Relaxed crystal structures

MoSeS (P-3m1), relaxed in r2SCAN+D4:
{"group": "P-3m1", "cell": {"a": 3.24, "c": 25.66}, "sites": [["Mo", "2d", "1/3", "2/3", 0.12], ["Mo", "2d", "1/3", "2/3", 0.6302], ["S", "2d", "1/3", "2/3", 0.9392], ["S", "2d", "1/3", "2/3", 0.3106], ["Se", "2d", "1/3", "2/3", 0.8142], ["Se", "2d", "1/3", "2/3", 0.4357]]}

MoSeS (R-3m), relaxed in r2SCAN+D4:
{"group": "R-3m", "cell": {"a": 3.241, "c": 76.784}, "sites": [["Mo", "6c", 0, 0, 0.7068], ["Mo", "6c", 0, 0, 0.1232], ["S", "6c", 0, 0, 0.3536], ["S", "6c", 0, 0, 0.7701], ["Se", "6c", 0, 0, 0.3954], ["Se", "6c", 0, 0, 0.8118]]}

MoSeS (P3m1), relaxed in r2SCAN+D4:
{"group": "P3m1", "cell": {"a": 3.242, "c": 25.656}, "sites": [["S", "1c", "2/3", "1/3", 0.0605], ["Mo", "1b", "1/3", "2/3", 0.1197], ["Se", "1c", "2/3", "1/3", 0.1855], ["S", "1a", 0, 0, 0.3107], ["Mo", "1c", "2/3", "1/3", 0.37], ["Se", "1a", 0, 0, 0.4358], ["Se", "1b", "1/3", "2/3", 0.5653], ["Mo", "1a", 0, 0, 0.6311], ["S", "1b", "1/3", "2/3", 0.6904], ["Se", "1a", 0, 0, 0.8156], ["Mo", "1c", "2/3", "1/3", 0.8814], ["S", "1a", 0, 0, 0.9406]]}

MoSeS (P3m1), relaxed in optB86b-vdW:
{"group": "P3m1", "cell": {"a": 3.236, "c": 25.411}, "sites": [["S", "1c", "2/3", "1/3", 0.0597], ["Mo", "1b", "1/3", "2/3", 0.12], ["Se", "1c", "2/3", "1/3", 0.1873], ["S", "1a", 0, 0, 0.31], ["Mo", "1c", "2/3", "1/3", 0.3704], ["Se", "1a", 0, 0, 0.4377], ["Se", "1b", "1/3", "2/3", 0.5642], ["Mo", "1a", 0, 0, 0.6316], ["S", "1b", "1/3", "2/3", 0.6919], ["Se", "1a", 0, 0, 0.8147], ["Mo", "1c", "2/3", "1/3", 0.8819], ["S", "1a", 0, 0, 0.9423]]}
